Relaxed structures: P63/m Ca5P3O12F(11-20) on Pmc21 InGaN2(110) [wurtzite (10-10)]

1 cell of Ca5P3O12F(11-20) on 3 of InGaN2(110), with [0001] along [1-10]; the film is strained by +1.3% and −1.8% in the plane and +0.5% along its normal. The learned potential PET-MAD placed the film on the substrate, for up to three pairs of terminations. DFT then relaxed up to 6 Å on each side of the interface, with the rest of the substrate held and the rest of the film rigid, and the same atoms of each slab alone.

The interface (40 Ca, 8 F, 48 Ga, 48 In, 96 N, 96 O and 24 P atoms), relaxed in r2SCAN+rVV10:
360
Lattice="0 6.7356 0 -16.349 0 0 0 0 56" pbc="T T F"
N -11.453 2.797 7.121
N -6.003 2.797 7.121
N -0.553 2.797 7.121
N -11.704 5.939 7.101
N -6.254 5.939 7.101
N -0.804 5.939 7.101
In -13.493 2.738 7.215
In -8.043 2.738 7.215
In -2.593 2.738 7.215
Ga -13.479 6.052 7.442
Ga -8.029 6.052 7.442
Ga -2.579 6.052 7.442
N -14.434 4.494 7.919
N -8.984 4.494 7.919
N -3.535 4.494 7.919
In -10.923 0.948 7.95
In -5.474 0.948 7.95
In -0.024 0.948 7.95
Ga -10.939 4.426 7.951
Ga -5.49 4.426 7.951
Ga -0.04 4.426 7.951
N -14.22 0.937 8.106
N -8.771 0.937 8.106
N -3.321 0.937 8.106
N -11.448 4.467 9.928
N -5.998 4.467 9.928
N -0.549 4.467 9.928
N -11.675 0.874 10.014
N -6.225 0.874 10.014
N -0.775 0.874 10.014
Ga -13.603 0.976 10.037
Ga -8.153 0.976 10.037
Ga -2.704 0.976 10.037
In -13.616 4.386 9.987
In -8.166 4.386 9.987
In -2.716 4.386 9.987
In -10.915 2.638 10.924
In -5.466 2.638 10.924
In -0.016 2.638 10.924
Ga -10.909 6.076 10.908
Ga -5.46 6.076 10.908
Ga -0.01 6.076 10.908
N -14.407 6.156 10.853
N -8.958 6.156 10.853
N -3.508 6.156 10.853
N -14.19 2.582 10.986
N -8.74 2.582 10.986
N -3.29 2.582 10.986
In -13.623 6.063 12.843
N -11.453 6.12 12.811
In -8.173 6.063 12.843
N -6.003 6.12 12.811
In -2.724 6.063 12.843
N -0.553 6.12 12.811
N -11.673 2.545 12.929
N -6.223 2.545 12.929
N -0.774 2.545 12.929
Ga -13.617 2.631 12.88
Ga -8.167 2.631 12.88
Ga -2.717 2.631 12.88
Ga -16.341 1.003 13.81
Ga -10.892 1.003 13.81
Ga -5.442 1.003 13.81
N -14.398 1.088 13.761
N -8.948 1.088 13.761
N -3.499 1.088 13.761
In -10.898 4.306 13.847
In -5.449 4.306 13.847
In 0.001 4.306 13.847
N -14.177 4.249 13.88
N -8.728 4.249 13.88
N -3.278 4.249 13.88
In -13.623 0.985 15.745
N -11.453 1.042 15.712
In -8.173 0.985 15.745
N -6.003 1.042 15.712
In -2.724 0.985 15.745
N -0.553 1.042 15.712
N -11.673 4.202 15.83
N -6.223 4.202 15.83
N -0.774 4.202 15.83
Ga -13.617 4.288 15.781
Ga -8.167 4.288 15.781
Ga -2.717 4.288 15.781
Ga -16.341 2.66 16.712
N -14.398 2.746 16.663
Ga -10.892 2.66 16.712
N -8.948 2.746 16.663
Ga -5.442 2.66 16.712
N -3.499 2.746 16.663
In -10.898 5.963 16.748
In -5.449 5.963 16.748
In 0.001 5.963 16.748
N -14.177 5.906 16.781
N -8.728 5.906 16.781
N -3.278 5.906 16.781
In -13.623 2.642 18.646
In -8.173 2.642 18.646
In -2.724 2.642 18.646
N -11.453 2.699 18.613
N -6.003 2.699 18.613
N -0.553 2.699 18.613
Ga -13.617 5.946 18.682
N -11.673 5.86 18.731
Ga -8.167 5.946 18.682
N -6.223 5.86 18.731
Ga -2.717 5.946 18.682
N -0.774 5.86 18.731
In -10.898 0.885 19.649
In -5.449 0.885 19.649
In 0.001 0.885 19.649
Ga -16.341 4.317 19.613
Ga -10.892 4.317 19.613
Ga -5.442 4.317 19.613
N -14.398 4.403 19.564
N -8.948 4.403 19.564
N -3.499 4.403 19.564
N -14.177 0.828 19.682
N -8.728 0.828 19.682
N -3.278 0.828 19.682
In -13.623 4.299 21.547
In -8.173 4.299 21.547
In -2.724 4.299 21.547
N -11.453 4.357 21.514
N -6.003 4.357 21.514
N -0.553 4.357 21.514
N -11.673 0.781 21.632
N -6.223 0.781 21.632
N -0.774 0.781 21.632
Ga -13.617 0.867 21.584
Ga -8.167 0.867 21.584
Ga -2.717 0.867 21.584
Ga -16.341 5.975 22.514
Ga -10.892 5.975 22.514
Ga -5.442 5.975 22.514
N -14.398 6.06 22.465
N -8.948 6.06 22.465
N -3.499 6.06 22.465
N -14.177 2.485 22.583
In -10.898 2.542 22.55
N -8.728 2.485 22.583
In -5.449 2.542 22.55
N -3.278 2.485 22.583
In 0.001 2.542 22.55
N -11.454 6.027 24.406
N -6.025 6.04 24.409
N -0.584 6.029 24.389
N -0.799 2.442 24.514
Ga -13.605 2.498 24.454
Ga -8.176 2.52 24.517
Ga -2.752 2.498 24.474
In -13.625 6.002 24.456
In -8.2 5.998 24.499
In -2.766 5.997 24.467
N -11.656 2.45 24.559
N -6.223 2.453 24.556
Ga -16.332 0.897 25.334
N -14.205 4.124 25.334
Ga -10.856 0.882 25.392
Ga -5.444 0.89 25.412
N -14.392 1.011 25.399
N -3.504 1 25.433
N -3.327 4.128 25.369
In -10.861 4.243 25.424
In -0.02 4.221 25.353
In -5.506 4.255 25.448
N -8.927 1.013 25.473
N -8.707 4.143 25.502
N -0.57 0.93 27.216
Ga -13.654 4.175 27.185
Ga -2.773 4.17 27.231
N -11.482 0.881 27.296
N -6.019 0.925 27.345
N -0.806 4.095 27.407
In -13.621 0.906 27.477
In -2.723 0.852 27.516
N -11.722 4.136 27.461
N -6.255 4.133 27.53
Ga -8.228 4.202 27.501
In -8.18 0.935 27.619
Ga -16.185 2.545 27.852
Ga -10.813 2.544 27.869
Ga -5.252 2.574 27.894
N -14.135 5.724 28.143
In -16.203 5.88 28.148
N -3.296 5.697 28.218
N -14.4 2.729 28.302
N -3.457 2.69 28.305
N -9.077 2.711 28.416
N -8.726 5.795 28.381
In -10.802 5.87 28.41
In -5.371 5.88 28.46
O -0.851 6.09 29.948
Ca -13.471 4.291 30.094
Ca -2.524 4.255 30.175
F -7.768 1.276 30.41
O -11.71 5.795 30.398
O -5.441 6.651 30.537
O -4.938 4.255 30.703
Ca -9.602 2.473 31.016
O -14.898 5.744 30.972
O -12.113 2.57 31.127
Ca -5.881 2.164 31.158
P -0.032 5.837 31.238
P -4.764 5.588 31.477
O -2.377 2.429 31.599
O -9.87 4.644 31.682
P -10.859 5.818 31.704
O -3.283 5.834 31.697
O -10.034 0.369 31.815
O -0.592 4.507 31.803
Ca -7.885 5.923 32.035
O -0.3 0.209 32.25
Ca -16.122 2.395 32.395
P -12.989 2.445 32.394
O -7.407 3.485 32.389
O -13.985 3.655 32.367
O -13.932 1.241 32.453
O -5.515 5.632 32.816
O -7.132 1.104 33.011
O -4.547 2.295 32.968
P -2.991 2.39 32.984
O -11.745 5.715 32.965
Ca -14.116 5.847 33.321
P -7.71 2.449 33.493
Ca -1.824 5.785 33.575
O -9.227 2.403 33.705
O -12.116 2.474 33.668
O -2.474 1.217 33.828
O -2.664 3.663 33.807
O -8.925 5.799 34.247
Ca -10.703 0.756 34.474
Ca -10.672 4.111 34.536
Ca -5.298 0.736 34.572
F -16.102 2.436 34.59
Ca -5.128 4.133 34.585
F -16.066 5.614 34.602
O -6.957 2.732 34.804
O -13.297 0.303 35.312
O -13.282 4.571 35.315
O -3.738 5.83 35.341
O -6.66 5.802 35.447
P -8.187 5.807 35.613
Ca -14.11 2.435 35.651
Ca -1.756 2.437 35.703
O -4.125 2.445 35.88
P -12.845 5.806 36.124
O -11.299 5.815 36.147
O -10.63 2.441 36.21
O -8.633 0.303 36.417
O -8.654 4.571 36.401
O -1.863 0.301 36.535
O -1.867 4.576 36.539
P -2.788 5.805 36.546
Ca -16.09 5.803 36.82
Ca -7.963 2.441 36.931
O -5.843 1.21 37.217
P -4.917 2.44 37.205
O -5.838 3.67 37.21
O -15.424 1.205 37.339
O -15.402 3.673 37.349
O -13.425 5.803 37.541
O -12.758 2.431 37.603
P -11.211 2.439 37.627
O -3.582 5.799 37.87
Ca -5.952 5.808 38.05
P -15.869 2.438 38.139
Ca -9.95 5.808 38.1
O -10.756 1.204 38.42
O -3.962 2.449 38.401
O -1.039 2.425 38.354
O -10.728 3.67 38.412
O -0.772 5.806 38.953
Ca -13.386 0.747 39.217
Ca -2.497 0.764 39.218
F -7.946 2.438 39.223
Ca -13.402 4.132 39.219
Ca -2.478 4.114 39.22
F -7.937 5.804 39.211
O -15.108 2.441 39.483
O -5.126 0.304 40.014
O -5.153 4.574 40.024
O -11.918 5.796 40.033
O -14.843 5.819 40.085
Ca -5.936 2.435 40.336
P -0.013 5.807 40.298
Ca -9.93 2.437 40.387
O -12.299 2.445 40.564
P -4.67 5.806 40.809
O -3.124 5.815 40.832
O -2.456 2.441 40.895
O -0.459 0.303 41.102
O -0.48 4.571 41.086
O -10.037 0.301 41.22
O -10.041 4.576 41.224
P -10.963 5.805 41.231
Ca -7.915 5.803 41.504
Ca -16.138 2.441 41.616
O -14.018 1.21 41.901
P -13.092 2.44 41.889
O -14.013 3.67 41.895
O -7.25 1.205 42.023
O -7.227 3.673 42.034
O -5.251 5.803 42.225
O -4.583 2.431 42.287
P -3.037 2.439 42.311
O -11.756 5.799 42.555
Ca -14.126 5.808 42.735
P -7.694 2.438 42.824
Ca -1.775 5.808 42.784
O -9.213 2.425 43.038
O -2.57 1.218 43.127
O -12.146 2.463 43.097
O -2.596 3.681 43.112
O -8.973 5.841 43.546
F -16.134 5.924 43.846
Ca -10.739 0.729 43.919
Ca -5.221 0.761 43.933
F -16.141 2.484 43.912
Ca -10.617 4.062 43.907
Ca -5.194 4.119 43.886
O -6.93 2.436 44.166
O -13.203 0.372 44.737
O -13.586 4.685 44.725
O -6.69 5.769 44.694
O -3.803 5.825 44.825
P -8.216 5.784 44.881
Ca -14.127 2.497 45.097
Ca -1.737 2.501 45.133
O -4.146 2.494 45.381
O -11.362 5.617 45.506
P -12.895 5.81 45.528
O -10.504 2.292 45.582
O -8.689 4.516 45.602
O -8.659 0.24 45.734
O -1.809 4.669 45.857
P -2.822 5.801 46.012
O -1.944 0.353 46.073
Ca -15.934 5.727 46.051
Ca -8.088 2.416 46.188
O -5.955 1.162 46.452
P -5.054 2.404 46.645
O -6.006 3.612 46.64
O -15.408 1.167 46.75
O -15.545 3.623 46.722
O -12.607 2.681 46.891
O -13.475 5.865 46.937
P -11.101 2.375 47.018
Ca -6.02 5.773 47.147
O -3.622 5.796 47.343
Ca -9.889 5.67 47.383
P -15.872 2.412 47.618
O -11.024 0.996 47.749
O -1.04 2.362 47.823
O -10.286 3.427 47.77
O -4.258 2.298 47.934
Ca -13.396 1.002 48.156
Ca -2.606 0.97 48.211
F -7.85 5.828 48.299
O -15.088 2.316 48.917

The strained slab of P63/m Ca5P3O12F(11-20) alone (40 Ca, 8 F, 96 O and 24 P atoms), relaxed in r2SCAN+rVV10:
168
Lattice="0 6.7356 0 -16.349 0 0 0 0 33.6" pbc="T T F"
O -0.828 5.741 7.125
F -8.037 2.458 7.751
Ca -13.293 4.313 7.773
Ca -2.508 4.392 7.847
O -11.666 5.66 8.105
O -14.858 5.702 8.178
O -5.615 0.068 8.25
O -4.87 4.38 8.278
P -0.019 5.768 8.412
Ca -5.998 2.314 8.643
O -12.277 2.424 8.667
Ca -9.885 2.41 8.878
P -4.793 5.76 9.003
O -2.432 2.509 9.066
O -3.287 6.07 9.119
O -0.504 4.512 9.244
O -9.887 0.245 9.354
O -0.306 0.216 9.355
P -10.844 5.775 9.374
O -9.936 4.538 9.563
Ca -7.808 5.795 9.819
O -13.945 3.73 9.933
Ca -16.31 2.348 9.969
P -13.07 2.44 10
O -14.086 1.312 10.169
O -7.22 3.624 10.294
O -7.201 1.161 10.405
O -5.383 5.679 10.441
O -4.527 2.236 10.516
P -2.996 2.447 10.479
O -11.729 5.877 10.651
Ca -14.15 5.876 10.88
Ca -1.771 5.865 10.931
P -7.674 2.425 11.133
O -12.08 2.466 11.18
O -2.28 1.334 11.277
O -9.2 2.412 11.316
O -2.704 3.749 11.27
O -8.959 5.828 11.85
Ca -5.283 0.698 12.124
Ca -10.7 0.763 12.137
Ca -10.668 4.139 12.094
Ca -5.155 4.1 12.095
F -16.101 5.846 12.11
F -16.111 2.577 12.169
O -6.92 2.471 12.47
O -13.303 0.312 12.903
O -13.308 4.581 12.888
O -3.744 5.835 12.918
O -6.682 5.784 12.982
Ca -14.121 2.437 13.232
P -8.198 5.809 13.194
Ca -1.767 2.439 13.284
O -4.136 2.446 13.461
P -12.856 5.808 13.705
O -11.31 5.817 13.729
O -10.641 2.443 13.791
O -8.644 0.304 13.998
O -8.665 4.573 13.982
O -1.874 0.302 14.117
O -1.877 4.578 14.121
P -2.799 5.807 14.127
Ca -16.101 5.805 14.401
Ca -7.974 2.443 14.512
O -5.854 1.212 14.798
P -4.928 2.442 14.786
O -5.849 3.672 14.791
O -15.435 1.206 14.92
O -15.413 3.674 14.93
O -13.437 5.805 15.122
O -12.768 2.433 15.184
P -11.222 2.44 15.208
O -3.592 5.801 15.451
Ca -5.963 5.809 15.631
P -15.88 2.44 15.721
Ca -9.961 5.81 15.681
O -1.05 2.427 15.935
O -10.767 1.206 16.002
O -3.973 2.451 15.982
O -10.739 3.672 15.993
O -0.783 5.807 16.534
Ca -13.397 0.749 16.798
Ca -2.508 0.765 16.799
F -7.957 2.439 16.804
Ca -13.413 4.134 16.8
Ca -2.489 4.116 16.801
F -7.948 5.806 16.792
O -15.119 2.443 17.064
O -5.137 0.306 17.595
O -5.164 4.576 17.605
O -11.929 5.798 17.615
O -14.854 5.821 17.666
Ca -5.947 2.437 17.917
P -0.024 5.809 17.879
Ca -9.941 2.439 17.968
O -12.31 2.446 18.145
P -4.681 5.808 18.39
O -3.135 5.817 18.413
O -2.467 2.443 18.476
O -0.47 0.304 18.683
O -0.491 4.573 18.666
O -10.048 0.302 18.801
O -10.052 4.578 18.805
P -10.973 5.807 18.812
Ca -7.926 5.805 19.086
Ca -16.149 2.443 19.197
O -14.029 1.212 19.482
P -13.103 2.442 19.47
O -14.024 3.672 19.476
O -7.261 1.206 19.605
O -7.238 3.674 19.615
O -5.262 5.805 19.806
O -4.594 2.433 19.868
P -3.048 2.44 19.892
O -11.767 5.801 20.136
Ca -14.137 5.809 20.316
P -7.705 2.44 20.405
Ca -1.786 5.81 20.366
O -9.224 2.427 20.619
O -2.581 1.219 20.708
O -12.157 2.465 20.678
O -2.607 3.683 20.693
O -8.983 5.843 21.127
F -16.145 5.926 21.427
Ca -10.749 0.731 21.5
Ca -5.232 0.763 21.514
F -16.152 2.486 21.493
Ca -10.628 4.064 21.489
Ca -5.205 4.121 21.467
O -6.941 2.438 21.747
O -13.214 0.374 22.318
O -13.597 4.686 22.306
O -6.701 5.771 22.275
O -3.814 5.827 22.406
P -8.227 5.786 22.462
Ca -14.138 2.498 22.678
Ca -1.748 2.502 22.714
O -4.157 2.495 22.962
O -11.373 5.618 23.087
P -12.906 5.812 23.109
O -10.515 2.294 23.163
O -8.7 4.518 23.183
O -8.67 0.241 23.316
O -1.82 4.671 23.438
Ca -15.945 5.729 23.632
P -2.833 5.802 23.593
O -1.955 0.355 23.654
Ca -8.099 2.417 23.769
O -5.965 1.164 24.033
P -5.065 2.406 24.226
O -6.017 3.613 24.221
O -15.418 1.168 24.331
O -15.556 3.625 24.303
O -12.618 2.683 24.472
O -13.486 5.867 24.518
P -11.112 2.377 24.599
Ca -6.031 5.774 24.728
O -3.633 5.798 24.924
Ca -9.9 5.672 24.964
P -15.883 2.414 25.199
O -11.035 0.997 25.33
O -1.051 2.364 25.404
O -10.297 3.429 25.351
O -4.269 2.3 25.515
Ca -13.408 1.004 25.737
Ca -2.617 0.971 25.792
F -7.861 5.83 25.88
O -15.099 2.317 26.498
